Relaxed structures from a DFT study of Ni at the coincidence interface of Ir(111) with Ti-terminated TiN(111)

They can include metastable forms and reference structures, such as a clean host or a free molecule. Learned potentials proposed many of the starting structures, and made any amorphous part.

A periodic cell (Ir95N39NiTi52), relaxed in r2SCAN with the first 42 atoms held:
187
Lattice="10.8748 0 0 -5.4374 9.4178 0 5.4374 -3.1393 22.7769" pbc="T T T"
N 8.325 -2.415 18.509
N 11.258 -1.698 18.538
N 14.237 -1.001 18.509
N 6.295 -0.256 18.518
N 9.211 0.513 18.538
N 12.149 1.181 18.538
N 10.056 3.412 18.509
N 2.066 4.091 18.518
N 7.945 5.579 18.518
N -0.002 6.277 18.484
N 4.222 1.892 18.575
N 7.121 2.71 18.575
N 4.963 4.812 18.575
Ti 12.946 -2.128 19.702
Ti 5.066 -1.48 19.694
Ti 7.995 -0.733 19.702
Ti 10.873 -0.001 19.678
Ti 2.955 0.66 19.691
Ti 5.984 1.402 19.691
Ti 8.822 2.229 19.691
Ti 11.678 2.857 19.702
Ti 3.658 3.531 19.691
Ti 6.664 4.481 19.691
Ti 9.62 5.127 19.694
Ti 1.621 5.767 19.694
Ti 4.53 6.526 19.691
Ir 9.544 -0.803 21.832
Ir 12.232 -0.751 21.832
Ir 10.843 1.551 21.832
Ir -0.002 6.277 21.841
Ir 4.015 -0.765 21.875
Ir 6.721 -0.771 21.879
Ir 8.104 1.493 21.891
Ir 2.676 1.65 21.891
Ir 9.526 3.86 21.875
Ir 1.407 3.979 21.879
Ir 8.178 6.206 21.879
Ir 2.766 6.319 21.875
Ir 5.526 6.272 21.891
Ir 5.365 1.597 22.014
Ir 6.806 3.848 22.014
Ir 4.136 3.97 22.014
Ir -0.015 1.566 1.384
Ir 2.709 1.576 1.37
Ir 5.468 1.578 1.369
Ir 8.169 1.564 1.371
Ir -1.397 3.931 1.409
Ir 1.327 3.906 1.401
Ir 4.073 3.91 1.369
Ir 6.788 3.951 1.369
Ir -2.718 6.332 1.405
Ir 0.006 6.286 1.444
Ir 2.746 6.25 1.407
Ir 5.451 6.3 1.373
Ir 1.406 8.62 1.401
Ir 4.105 8.629 1.384
Ir -4.071 8.667 1.381
Ir -1.333 8.677 1.407
Ir 1.368 0.808 3.6
Ir 4.093 0.814 3.6
Ir 6.811 0.798 3.599
Ir 9.523 0.791 3.594
Ir -0.008 3.146 3.602
Ir 8.151 3.148 3.603
Ir 2.727 3.151 3.596
Ir 5.448 3.152 3.596
Ir -1.361 5.511 3.613
Ir 1.374 5.495 3.612
Ir 4.102 5.495 3.599
Ir 6.808 5.51 3.599
Ir 2.747 7.85 3.6
Ir -2.704 7.881 3.609
Ir 0.019 7.871 3.61
Ir 5.457 7.86 3.601
Ir 2.739 0.022 5.822
Ir 5.473 0.025 5.817
Ir 8.189 0.025 5.814
Ir 10.893 0.022 5.82
Ir 1.372 2.363 5.822
Ir 4.097 2.366 5.825
Ir 6.816 2.381 5.824
Ir 9.529 2.378 5.82
Ir 0.01 4.722 5.809
Ir 2.733 4.708 5.813
Ir 5.445 4.726 5.824
Ir 8.157 4.74 5.818
Ir -1.343 7.094 5.81
Ir 1.389 7.08 5.802
Ir 4.098 7.079 5.817
Ir 6.805 7.092 5.821
Ir 6.862 -0.762 8.013
Ir 9.554 -0.78 8.042
Ir 4.138 -0.737 8.022
Ir 12.267 -0.741 8.049
Ir 5.478 1.604 8.034
Ir 8.172 1.61 8.043
Ir 10.873 1.598 8.047
Ir 1.354 3.93 8.022
Ir 4.09 3.926 8.041
Ir 6.8 3.959 8.034
Ir 9.505 3.98 8.025
Ir 0.028 6.304 7.981
Ir 2.746 6.262 8.002
Ir 5.452 6.288 8.046
Ir 8.164 6.338 8.016
Ir 2.749 1.597 8.051
Ni 1.352 5.493 10.073
Ir -1.313 5.601 10.198
Ir 0.122 7.838 10.191
Ir 4.169 0.799 10.317
Ir 6.887 0.799 10.314
Ir 9.543 0.782 10.345
Ir -0.053 3.189 10.294
Ir 2.678 3.154 10.307
Ir 8.164 3.254 10.314
Ir 4.041 5.472 10.292
Ir 6.813 5.582 10.317
Ir 2.782 7.793 10.271
Ir -2.64 7.948 10.307
Ir 1.354 0.838 10.361
Ir 5.456 3.165 10.351
Ir 5.491 7.891 10.354
Ti 1.736 5.845 12.396
Ti 4.877 -1.444 12.494
Ti 7.885 -0.684 12.483
Ti 10.864 -0.019 12.51
Ti 2.872 0.707 12.49
Ti 5.79 1.462 12.494
Ti 8.775 2.107 12.48
Ti 0.889 2.855 12.5
Ti 3.801 3.642 12.485
Ti 6.678 4.279 12.495
Ti 9.609 4.91 12.496
Ti 4.614 6.548 12.478
Ti 7.478 7.178 12.496
N 9.576 -1.195 13.637
N 10.468 1.679 13.648
N 0.451 4.582 13.582
N 3.333 5.321 13.634
N 9.17 6.685 13.618
N 1.204 7.486 13.591
N 12.524 -0.528 13.65
N 4.567 0.232 13.666
N 7.493 0.979 13.676
N 2.538 2.398 13.671
N 5.423 3.126 13.7
N 8.342 3.816 13.677
N 6.237 5.995 13.673
Ti 6.251 -0.252 14.837
Ti 2.086 4.103 14.827
Ti 7.927 5.528 14.849
Ti -0.007 6.254 14.795
Ti 2.902 7.001 14.828
Ti 11.265 -1.709 14.869
Ti 3.321 -0.991 14.858
Ti 9.187 0.485 14.864
Ti 12.131 1.184 14.87
Ti 4.177 1.914 14.862
Ti 7.097 2.651 14.86
Ti 10.039 3.358 14.851
Ti 4.993 4.819 14.854
N 12.947 -2.195 16.088
N 5.009 -1.467 16.071
N 7.931 -0.725 16.081
N 10.864 -0.009 16.092
N 2.926 0.702 16.099
N 5.85 1.44 16.11
N 8.782 2.175 16.098
N 11.718 2.89 16.082
N 3.754 3.611 16.105
N 6.673 4.338 16.11
N 9.616 5.061 16.072
N 1.661 5.79 16.062
N 4.571 6.512 16.092
Ti 6.681 -1.931 17.32
Ti 9.6 -1.205 17.314
Ti 12.541 -0.505 17.316
Ti 4.607 0.227 17.341
Ti 7.538 0.972 17.33
Ti 10.466 1.691 17.314
Ti 2.505 2.393 17.328
Ti 8.363 3.872 17.34
Ti 0.422 4.583 17.323
Ti 3.329 5.303 17.334
Ti 6.251 6.039 17.331
Ti 9.196 6.746 17.325
Ti 5.433 3.136 17.375

A periodic cell (Ir95N39NiTi52, net moment 0.8 μB), relaxed in r2SCAN with the first 42 atoms held:
187
Lattice="10.8748 0 0 -5.4374 9.4178 0 5.4374 -3.1393 22.7769" pbc="T T T"
N 8.325 -2.415 18.509
N 11.258 -1.698 18.538
N 14.237 -1.001 18.509
N 6.295 -0.256 18.518
N 9.211 0.513 18.538
N 12.149 1.181 18.538
N 10.056 3.412 18.509
N 2.066 4.091 18.518
N 7.945 5.579 18.518
N -0.002 6.277 18.484
N 4.222 1.892 18.575
N 7.121 2.71 18.575
N 4.963 4.812 18.575
Ti 12.946 -2.128 19.702
Ti 5.066 -1.48 19.694
Ti 7.995 -0.733 19.702
Ti 10.873 -0.001 19.678
Ti 2.955 0.66 19.691
Ti 5.984 1.402 19.691
Ti 8.822 2.229 19.691
Ti 11.678 2.857 19.702
Ti 3.658 3.531 19.691
Ti 6.664 4.481 19.691
Ti 9.62 5.127 19.694
Ti 1.621 5.767 19.694
Ti 4.53 6.526 19.691
Ir 9.544 -0.803 21.832
Ir 12.232 -0.751 21.832
Ir 10.843 1.551 21.832
Ir -0.002 6.277 21.841
Ir 4.015 -0.765 21.875
Ir 6.721 -0.771 21.879
Ir 8.104 1.493 21.891
Ir 2.676 1.65 21.891
Ir 9.526 3.86 21.875
Ir 1.407 3.979 21.879
Ir 8.178 6.206 21.879
Ir 2.766 6.319 21.875
Ir 5.526 6.272 21.891
Ir 5.365 1.597 22.014
Ir 6.806 3.848 22.014
Ir 4.136 3.97 22.014
Ir -0.028 1.559 1.38
Ir 2.698 1.57 1.367
Ir 5.456 1.571 1.369
Ir 8.158 1.558 1.367
Ir -1.412 3.923 1.413
Ir 1.319 3.897 1.408
Ir 4.062 3.903 1.368
Ir 6.777 3.946 1.366
Ir 2.735 6.243 1.407
Ir -2.729 6.326 1.4
Ir -0.005 6.286 1.449
Ir 5.439 6.292 1.37
Ir 1.395 8.614 1.4
Ir 4.092 8.621 1.381
Ir -4.083 8.66 1.38
Ir -1.345 8.671 1.405
Ir 1.347 0.795 3.592
Ir 4.076 0.805 3.598
Ir 6.79 0.788 3.598
Ir 9.501 0.78 3.593
Ir -0.029 3.133 3.601
Ir 2.709 3.138 3.602
Ir 5.429 3.139 3.595
Ir 8.13 3.137 3.605
Ir -1.381 5.499 3.611
Ir 1.355 5.484 3.611
Ir 4.083 5.484 3.6
Ir 6.786 5.498 3.597
Ir 2.728 7.839 3.601
Ir -2.726 7.873 3.601
Ir 0.001 7.862 3.615
Ir 5.437 7.85 3.593
Ir 2.718 0.012 5.818
Ir 5.445 0.02 5.819
Ir 8.155 0.013 5.816
Ir 10.865 0.006 5.819
Ir 1.347 2.346 5.813
Ir 4.078 2.348 5.826
Ir 6.781 2.358 5.834
Ir 9.497 2.361 5.817
Ir -0.019 4.704 5.805
Ir 2.707 4.689 5.811
Ir 5.419 4.703 5.825
Ir 8.128 4.721 5.814
Ir -1.372 7.082 5.802
Ir 1.357 7.065 5.8
Ir 4.069 7.064 5.816
Ir 6.775 7.079 5.813
Ir 6.825 -0.775 8
Ir 9.517 -0.798 8.044
Ir 12.237 -0.756 8.044
Ir 4.106 -0.74 8.005
Ir 2.731 1.577 8.037
Ni 5.454 1.59 8.018
Ir 8.129 1.583 8.043
Ir 10.839 1.575 8.042
Ir 1.328 3.894 8.005
Ir 4.071 3.9 8.029
Ir 6.759 3.933 8.028
Ir 9.459 3.948 8.012
Ir 2.711 6.237 8.006
Ir -0.015 6.289 7.968
Ir 5.417 6.267 8.045
Ir 8.121 6.319 8.003
Ir 1.284 5.461 10.172
Ir -1.388 5.579 10.174
Ir 0.051 7.843 10.161
Ir 4.155 0.802 10.272
Ir 6.835 0.765 10.31
Ir 2.668 3.106 10.3
Ir 5.432 3.131 10.339
Ir -0.102 3.151 10.292
Ir 8.113 3.208 10.297
Ir 4.015 5.447 10.308
Ir 6.772 5.569 10.316
Ir 2.743 7.774 10.285
Ir -2.679 7.94 10.296
Ir 5.454 7.875 10.343
Ir 1.315 0.812 10.356
Ir 9.505 0.756 10.354
Ti 4.901 -1.425 12.497
Ti 7.923 -0.66 12.486
Ti 10.878 -0.006 12.504
Ti 2.89 0.721 12.458
Ti 5.808 1.476 12.484
Ti 8.805 2.126 12.481
Ti 0.906 2.883 12.491
Ti 3.818 3.642 12.489
Ti 6.689 4.284 12.484
Ti 9.652 4.93 12.492
Ti 1.785 5.871 12.494
Ti 4.64 6.549 12.482
Ti 7.495 7.18 12.489
N 9.6 -1.187 13.642
N 12.541 -0.519 13.641
N 10.491 1.692 13.644
N 0.478 4.596 13.611
N -1.684 6.7 13.611
N 1.221 7.517 13.605
N 4.581 0.243 13.654
N 7.513 0.996 13.671
N 2.551 2.404 13.666
N 5.439 3.136 13.696
N 8.366 3.835 13.662
N 3.374 5.319 13.668
N 6.258 6 13.676
Ti 6.265 -0.235 14.836
Ti 2.107 4.104 14.845
Ti 7.947 5.537 14.841
Ti 0.003 6.271 14.809
Ti 2.928 7.018 14.849
Ti 11.278 -1.701 14.868
Ti 3.333 -0.981 14.851
Ti 9.206 0.496 14.867
Ti 12.146 1.194 14.863
Ti 4.19 1.917 14.853
Ti 7.113 2.663 14.856
Ti 10.056 3.37 14.853
Ti 5.012 4.823 14.86
N 12.958 -2.188 16.085
N 5.017 -1.457 16.071
N 7.941 -0.714 16.084
N 10.876 -0.003 16.09
N 2.935 0.707 16.095
N 5.859 1.449 16.108
N 8.792 2.182 16.097
N 11.727 2.893 16.084
N 3.767 3.612 16.109
N 6.688 4.344 16.11
N 9.625 5.067 16.073
N 1.672 5.796 16.072
N 4.587 6.518 16.097
Ti 6.685 -1.928 17.324
Ti 9.607 -1.201 17.316
Ti 12.546 -0.502 17.314
Ti 4.611 0.23 17.338
Ti 7.542 0.976 17.329
Ti 10.471 1.694 17.314
Ti 2.51 2.393 17.328
Ti 8.367 3.874 17.34
Ti 0.426 4.587 17.324
Ti 3.333 5.306 17.34
Ti 6.258 6.042 17.33
Ti 9.198 6.749 17.325
Ti 5.436 3.136 17.375

A periodic cell (Ir95N39NiTi52, net moment 0.8 μB), relaxed in r2SCAN with the first 42 atoms held:
187
Lattice="10.8748 0 0 -5.4374 9.4178 0 5.4374 -3.1393 22.7769" pbc="T T T"
N 8.325 -2.415 18.509
N 11.258 -1.698 18.538
N 14.237 -1.001 18.509
N 6.295 -0.256 18.518
N 9.211 0.513 18.538
N 12.149 1.181 18.538
N 10.056 3.412 18.509
N 2.066 4.091 18.518
N 7.945 5.579 18.518
N -0.002 6.277 18.484
N 4.222 1.892 18.575
N 7.121 2.71 18.575
N 4.963 4.812 18.575
Ti 12.946 -2.128 19.702
Ti 5.066 -1.48 19.694
Ti 7.995 -0.733 19.702
Ti 10.873 -0.001 19.678
Ti 2.955 0.66 19.691
Ti 5.984 1.402 19.691
Ti 8.822 2.229 19.691
Ti 11.678 2.857 19.702
Ti 3.658 3.531 19.691
Ti 6.664 4.481 19.691
Ti 9.62 5.127 19.694
Ti 1.621 5.767 19.694
Ti 4.53 6.526 19.691
Ir 9.544 -0.803 21.832
Ir 12.232 -0.751 21.832
Ir 10.843 1.551 21.832
Ir -0.002 6.277 21.841
Ir 4.015 -0.765 21.875
Ir 6.721 -0.771 21.879
Ir 8.104 1.493 21.891
Ir 2.676 1.65 21.891
Ir 9.526 3.86 21.875
Ir 1.407 3.979 21.879
Ir 8.178 6.206 21.879
Ir 2.766 6.319 21.875
Ir 5.526 6.272 21.891
Ir 5.365 1.597 22.014
Ir 6.806 3.848 22.014
Ir 4.136 3.97 22.014
Ir -0.025 1.556 1.38
Ir 2.701 1.567 1.37
Ir 5.459 1.568 1.367
Ir 8.161 1.554 1.368
Ir -1.401 3.919 1.414
Ir 1.318 3.895 1.4
Ir 4.064 3.899 1.366
Ir 6.776 3.939 1.375
Ir 2.738 6.239 1.406
Ir -2.725 6.326 1.408
Ir -0.001 6.277 1.443
Ir 5.441 6.289 1.37
Ir 1.397 8.611 1.4
Ir 4.095 8.618 1.381
Ir -4.08 8.655 1.381
Ir -1.341 8.667 1.406
Ir 1.353 0.79 3.593
Ir 4.075 0.799 3.599
Ir 6.796 0.78 3.597
Ir 9.508 0.773 3.593
Ir -0.021 3.127 3.606
Ir 2.713 3.131 3.597
Ir 5.432 3.135 3.597
Ir 8.136 3.131 3.599
Ir -1.374 5.495 3.612
Ir 1.361 5.477 3.612
Ir 4.085 5.478 3.6
Ir 6.791 5.494 3.596
Ir 2.732 7.831 3.6
Ir 5.441 7.846 3.593
Ir -2.72 7.868 3.609
Ir 0.005 7.855 3.611
Ir 2.718 0.01 5.826
Ir 5.446 0.008 5.817
Ir 8.168 0.001 5.813
Ir 10.878 0.001 5.822
Ir 1.357 2.333 5.818
Ir 4.073 2.339 5.828
Ir 6.794 2.359 5.818
Ir 9.509 2.353 5.814
Ir -0.011 4.692 5.805
Ir 2.714 4.674 5.818
Ir 5.425 4.701 5.82
Ir 8.134 4.719 5.814
Ir -1.37 7.075 5.804
Ir 1.366 7.055 5.802
Ir 4.076 7.055 5.818
Ir 6.783 7.074 5.813
Ir 4.111 -0.757 8.011
Ir 6.834 -0.79 8.006
Ir 9.528 -0.81 8.044
Ir 12.243 -0.753 8.042
Ni 2.728 1.556 8.027
Ir 5.452 1.573 8.026
Ir 8.142 1.577 8.04
Ir 10.844 1.564 8.038
Ir 1.339 3.872 8.007
Ir 4.066 3.88 8.027
Ir 6.769 3.93 8.029
Ir 9.471 3.936 8.009
Ir 2.715 6.219 8.014
Ir -0.006 6.272 7.968
Ir 5.423 6.258 8.039
Ir 8.129 6.318 8.003
Ir 1.293 5.435 10.182
Ir -1.379 5.561 10.168
Ir 0.066 7.81 10.173
Ir 1.324 0.796 10.349
Ir 4.144 0.772 10.304
Ir 6.855 0.752 10.311
Ir 2.683 3.045 10.29
Ir -0.085 3.131 10.282
Ir 5.426 3.129 10.334
Ir 8.129 3.199 10.301
Ir 4.018 5.428 10.311
Ir 6.778 5.552 10.305
Ir 2.749 7.762 10.286
Ir -2.675 7.928 10.284
Ir 5.457 7.856 10.348
Ir 9.507 0.742 10.351
Ti 4.891 -1.407 12.491
Ti 7.922 -0.664 12.494
Ti 10.882 0.003 12.494
Ti 2.876 0.737 12.473
Ti 5.801 1.473 12.484
Ti 8.798 2.125 12.481
Ti 0.901 2.891 12.494
Ti 3.805 3.65 12.479
Ti 6.688 4.286 12.486
Ti 9.648 4.937 12.492
Ti 1.775 5.885 12.495
Ti 4.633 6.557 12.479
Ti 7.49 7.184 12.49
N 9.6 -1.184 13.641
N 12.536 -0.517 13.642
N 10.488 1.697 13.642
N 0.471 4.603 13.611
N -1.687 6.706 13.607
N 1.214 7.525 13.609
N 4.575 0.254 13.661
N 7.508 0.998 13.671
N 2.543 2.416 13.672
N 5.432 3.14 13.691
N 8.364 3.837 13.661
N 3.366 5.325 13.666
N 6.253 6.002 13.671
Ti 3.329 -0.977 14.85
Ti 6.264 -0.232 14.844
Ti 2.101 4.11 14.843
Ti 7.943 5.54 14.84
Ti -0.003 6.279 14.807
Ti 11.276 -1.697 14.865
Ti 9.204 0.499 14.863
Ti 12.143 1.197 14.862
Ti 4.185 1.928 14.854
Ti 7.11 2.665 14.855
Ti 10.051 3.373 14.853
Ti 5.008 4.827 14.856
Ti 2.926 7.021 14.854
N 12.956 -2.187 16.084
N 5.014 -1.454 16.072
N 7.94 -0.711 16.084
N 10.874 -0.001 16.09
N 2.933 0.71 16.096
N 5.856 1.453 16.108
N 8.79 2.184 16.096
N 11.725 2.895 16.084
N 3.765 3.617 16.108
N 6.685 4.346 16.108
N 9.623 5.069 16.072
N 1.67 5.8 16.073
N 4.585 6.519 16.097
Ti 6.684 -1.927 17.324
Ti 9.604 -1.199 17.316
Ti 12.545 -0.501 17.315
Ti 4.609 0.231 17.339
Ti 7.542 0.976 17.329
Ti 10.469 1.695 17.314
Ti 2.509 2.395 17.329
Ti 8.365 3.876 17.34
Ti 0.426 4.588 17.325
Ti 3.333 5.306 17.339
Ti 6.256 6.043 17.329
Ti 9.197 6.75 17.324
Ti 5.436 3.137 17.375

A periodic cell (Ir95N39NiTi52), relaxed in r2SCAN with the first 42 atoms held:
187
Lattice="10.8748 0 0 -5.4374 9.4178 0 5.4374 -3.1393 22.7769" pbc="T T T"
N 8.325 -2.415 18.509
N 11.258 -1.698 18.538
N 14.237 -1.001 18.509
N 6.295 -0.256 18.518
N 9.211 0.513 18.538
N 12.149 1.181 18.538
N 10.056 3.412 18.509
N 2.066 4.091 18.518
N 7.945 5.579 18.518
N -0.002 6.277 18.484
N 4.222 1.892 18.575
N 7.121 2.71 18.575
N 4.963 4.812 18.575
Ti 12.946 -2.128 19.702
Ti 5.066 -1.48 19.694
Ti 7.995 -0.733 19.702
Ti 10.873 -0.001 19.678
Ti 2.955 0.66 19.691
Ti 5.984 1.402 19.691
Ti 8.822 2.229 19.691
Ti 11.678 2.857 19.702
Ti 3.658 3.531 19.691
Ti 6.664 4.481 19.691
Ti 9.62 5.127 19.694
Ti 1.621 5.767 19.694
Ti 4.53 6.526 19.691
Ir 9.544 -0.803 21.832
Ir 12.232 -0.751 21.832
Ir 10.843 1.551 21.832
Ir -0.002 6.277 21.841
Ir 4.015 -0.765 21.875
Ir 6.721 -0.771 21.879
Ir 8.104 1.493 21.891
Ir 2.676 1.65 21.891
Ir 9.526 3.86 21.875
Ir 1.407 3.979 21.879
Ir 8.178 6.206 21.879
Ir 2.766 6.319 21.875
Ir 5.526 6.272 21.891
Ir 5.365 1.597 22.014
Ir 6.806 3.848 22.014
Ir 4.136 3.97 22.014
Ir -0.023 1.563 1.382
Ir 2.703 1.573 1.369
Ir 5.461 1.574 1.367
Ir 8.162 1.561 1.369
Ir -1.404 3.928 1.408
Ir 1.32 3.901 1.401
Ir 4.066 3.905 1.369
Ir 6.782 3.948 1.369
Ir 2.74 6.246 1.407
Ir -2.724 6.328 1.403
Ir -0.001 6.282 1.445
Ir 5.444 6.295 1.372
Ir 1.399 8.616 1.401
Ir 4.097 8.624 1.381
Ir -4.078 8.661 1.383
Ir -1.34 8.673 1.407
Ir 1.355 0.8 3.593
Ir 4.082 0.807 3.598
Ir 6.801 0.79 3.598
Ir 9.511 0.784 3.593
Ir -0.02 3.139 3.601
Ir 2.716 3.143 3.599
Ir 5.438 3.146 3.594
Ir 8.14 3.141 3.6
Ir -1.37 5.504 3.616
Ir 1.364 5.488 3.611
Ir 4.089 5.489 3.599
Ir 6.794 5.504 3.602
Ir 2.735 7.843 3.601
Ir -2.718 7.878 3.608
Ir 0.009 7.864 3.611
Ir 5.444 7.855 3.593
Ir 2.723 0.017 5.822
Ir 5.458 0.018 5.816
Ir 8.174 0.014 5.816
Ir 10.876 0.011 5.821
Ir 1.358 2.35 5.817
Ir 4.082 2.357 5.823
Ir 6.802 2.372 5.821
Ir 9.514 2.366 5.817
Ir -0.006 4.71 5.808
Ir 2.718 4.696 5.815
Ir 5.429 4.718 5.824
Ir 8.14 4.732 5.813
Ir -1.362 7.087 5.806
Ir 1.372 7.069 5.805
Ir 4.079 7.069 5.82
Ir 6.786 7.085 5.816
Ir 6.843 -0.772 8.009
Ir 9.533 -0.794 8.049
Ir 4.116 -0.741 8.019
Ir 12.249 -0.749 8.043
Ir 2.733 1.589 8.047
Ir 5.459 1.595 8.036
Ir 8.152 1.596 8.042
Ir 1.343 3.894 8.021
Ir 4.079 3.906 8.036
Ir 6.779 3.952 8.031
Ir 9.477 3.963 8.01
Ir 2.723 6.233 8.021
Ir 0.002 6.292 7.976
Ir 5.429 6.276 8.043
Ir 8.134 6.329 8.009
Ir 10.857 1.585 8.051
Ni 2.677 3.12 10.219
Ir 1.304 5.446 10.185
Ir -1.371 5.588 10.179
Ir 0.073 7.842 10.184
Ir 4.149 0.808 10.319
Ir 6.865 0.784 10.312
Ir 5.445 3.149 10.338
Ir -0.097 3.159 10.284
Ir 8.134 3.232 10.313
Ir 4.009 5.421 10.312
Ir 6.776 5.573 10.312
Ir 2.762 7.769 10.294
Ir -2.669 7.957 10.3
Ir 9.524 0.767 10.354
Ir 1.345 0.85 10.363
Ir 5.478 7.896 10.359
Ti 3.813 3.643 12.45
Ti 4.89 -1.428 12.505
Ti 7.912 -0.67 12.495
Ti 10.866 -0.011 12.51
Ti 2.87 0.697 12.485
Ti 5.795 1.468 12.489
Ti 8.787 2.116 12.484
Ti 0.89 2.875 12.476
Ti 6.689 4.282 12.489
Ti 9.643 4.926 12.493
Ti 1.775 5.872 12.5
Ti 4.632 6.546 12.479
Ti 7.49 7.176 12.492
N 9.592 -1.191 13.645
N 12.528 -0.528 13.649
N 10.483 1.695 13.642
N 2.547 2.404 13.634
N 0.468 4.593 13.609
N -1.69 6.694 13.617
N 1.213 7.514 13.616
N 4.574 0.24 13.666
N 7.502 0.991 13.678
N 5.421 3.135 13.684
N 8.36 3.83 13.667
N 3.371 5.314 13.659
N 6.251 5.997 13.675
Ti 6.26 -0.238 14.845
Ti 4.177 1.922 14.848
Ti 2.103 4.096 14.828
Ti 7.94 5.534 14.844
Ti -0.003 6.268 14.812
Ti 11.273 -1.702 14.868
Ti 3.326 -0.987 14.859
Ti 9.197 0.495 14.868
Ti 12.141 1.197 14.856
Ti 7.104 2.661 14.856
Ti 10.049 3.366 14.853
Ti 5.004 4.818 14.853
Ti 2.925 7.013 14.853
N 12.953 -2.192 16.087
N 5.013 -1.459 16.075
N 7.938 -0.716 16.086
N 10.871 -0.003 16.09
N 2.93 0.707 16.095
N 5.852 1.45 16.108
N 8.786 2.182 16.096
N 11.726 2.892 16.081
N 3.761 3.611 16.103
N 6.681 4.341 16.109
N 9.621 5.064 16.074
N 1.67 5.792 16.071
N 4.583 6.514 16.097
Ti 6.684 -1.928 17.325
Ti 9.603 -1.202 17.318
Ti 12.543 -0.502 17.315
Ti 4.608 0.23 17.34
Ti 7.542 0.975 17.329
Ti 10.47 1.692 17.313
Ti 2.508 2.393 17.328
Ti 8.365 3.874 17.34
Ti 0.426 4.585 17.323
Ti 3.331 5.304 17.338
Ti 6.255 6.04 17.329
Ti 9.197 6.748 17.327
Ti 5.435 3.136 17.375
